Relaxed surfaces of KNbO2 (P63/mmc)

Miller indices refer to the conventional cell with roughly a = 3.0 Å, c = 13.1 Å. A slab's termination, or an adsorbate's site, needn't be the most stable one. Unless it was free, the lattice is the bulk crystal's, which may come from another functional.

A (0001) slab (4 K, 4 Nb and 8 O atoms), relaxed in r2SCAN:
16
Lattice="3.0098 0 0 0 5.2131 0 0 0 28.4397" pbc="T T F"
K 0 5.196 7.914
O 1.505 0.86 9.747
O 0 3.484 9.774
Nb 0 1.741 10.99
Nb 1.505 4.332 11.01
O 1.505 0.873 12.273
O 0 3.47 12.286
K 0 0.004 14.213
K 1.505 2.602 14.227
O 0 1.733 16.167
O 1.505 4.35 16.154
Nb 1.505 0.866 17.45
Nb 0 3.488 17.43
O 0 1.747 18.692
O 1.505 4.335 18.666
K 1.505 2.624 20.526

A (0001) slab (2 K, 2 Nb and 4 O atoms), relaxed in r2SCAN with the first 3 atoms held:
8
Lattice="3.0098 0 0 -1.5049 2.6066 0 0 0 26.5013" pbc="T T F"
Nb 0 1.738 11
O 1.505 0.869 12.281
K 0 0 14.22
K 0 0 7.834
O 1.505 0.869 9.703
O 0 1.738 16.104
Nb 1.505 0.869 17.417
O 0 1.738 18.536
